Relaxed structures: F-43m HoNiSb(110) on I-42d CuInS2(110)

3 cells of HoNiSb(110) on 2 of CuInS2(110), with [1-1-2] along [1-10]; the film is strained by +2.2% and +1.2% in the plane and −1.1% along its normal. The learned potential PET-MAD placed the film on the substrate, for up to three pairs of terminations. DFT then relaxed up to 6 Å on each side of the interface, with the rest of the substrate held and the rest of the film rigid, and the same atoms of each slab alone.

The strained slab of F-43m HoNiSb(110) alone (30 Ho, 30 Ni and 30 Sb atoms), relaxed in r2SCAN+rVV10:
90
Lattice="4.4591 6.3681 0 -9.0945 6.3681 0 0 0 33.6" pbc="T T F"
Sb -2.208 1.608 6.884
Sb -3.753 5.853 6.884
Sb -5.298 10.098 6.885
Ho 0.834 2.678 6.988
Ho -6.716 4.801 6.988
Ho -0.712 6.923 6.988
Ni -4.425 3.22 7.162
Ni 1.579 5.343 7.162
Ni -5.971 7.465 7.162
Ni -0.611 2.165 9.138
Ho -2.924 3.74 9.131
Sb 0.042 4.795 9.129
Ho 3.08 5.863 9.131
Ni -2.156 6.411 9.138
Sb -7.508 6.917 9.129
Ho -4.469 7.986 9.131
Sb -1.504 9.04 9.129
Ni -3.701 10.656 9.138
Sb -2.163 1.617 11.328
Ho 0.854 2.682 11.327
Ni -4.461 3.205 11.336
Ho -6.695 4.804 11.327
Ni 1.543 5.327 11.336
Sb -3.709 5.862 11.328
Ho -0.691 6.927 11.326
Ni -6.006 7.45 11.336
Sb -5.254 10.107 11.328
Ni -0.678 2.144 13.514
Ho -2.93 3.737 13.514
Sb 0.057 4.799 13.512
Ho 3.074 5.86 13.514
Ni -2.223 6.389 13.514
Sb -7.492 6.921 13.512
Ho -4.476 7.983 13.514
Sb -1.488 9.044 13.512
Ni -3.768 10.634 13.514
Sb -2.173 1.614 15.707
Ho 0.844 2.676 15.708
Ni -4.452 3.205 15.708
Ho -6.705 4.799 15.708
Ni 1.552 5.328 15.708
Sb -3.718 5.86 15.707
Ho -0.701 6.921 15.708
Ni -5.998 7.45 15.708
Sb -5.263 10.105 15.707
Ni -0.678 2.144 17.902
Ho -2.93 3.737 17.902
Sb 0.057 4.799 17.901
Ho 3.074 5.86 17.902
Ni -2.223 6.389 17.902
Sb -7.492 6.921 17.901
Ho -4.476 7.983 17.902
Sb -1.488 9.044 17.901
Ni -3.768 10.634 17.902
Sb -2.173 1.614 20.096
Ho 0.844 2.676 20.097
Ni -4.452 3.205 20.097
Ho -6.705 4.799 20.097
Ni 1.552 5.328 20.097
Sb -3.718 5.86 20.096
Ho -0.701 6.921 20.097
Ni -5.998 7.45 20.097
Sb -5.263 10.105 20.096
Ni -0.678 2.144 22.291
Ho -2.93 3.737 22.291
Sb 0.057 4.799 22.29
Ho 3.074 5.86 22.291
Ni -2.223 6.389 22.291
Sb -7.492 6.921 22.29
Ho -4.476 7.983 22.291
Sb -1.488 9.044 22.29
Ni -3.768 10.634 22.291
Sb -2.178 1.611 24.526
Ho 0.848 2.68 24.505
Ni -4.429 3.217 24.51
Ho -6.701 4.802 24.505
Ni 1.575 5.34 24.51
Sb -3.724 5.857 24.526
Ho -0.697 6.925 24.505
Ni -5.974 7.463 24.51
Sb -5.269 10.102 24.526
Ni -0.611 2.169 26.544
Ni -2.156 6.414 26.544
Ni -3.701 10.659 26.544
Ho -2.972 3.72 26.729
Ho 3.032 5.843 26.729
Ho -4.517 7.965 26.729
Sb -0.005 4.785 26.791
Sb -7.555 6.908 26.791
Sb -1.55 9.03 26.791
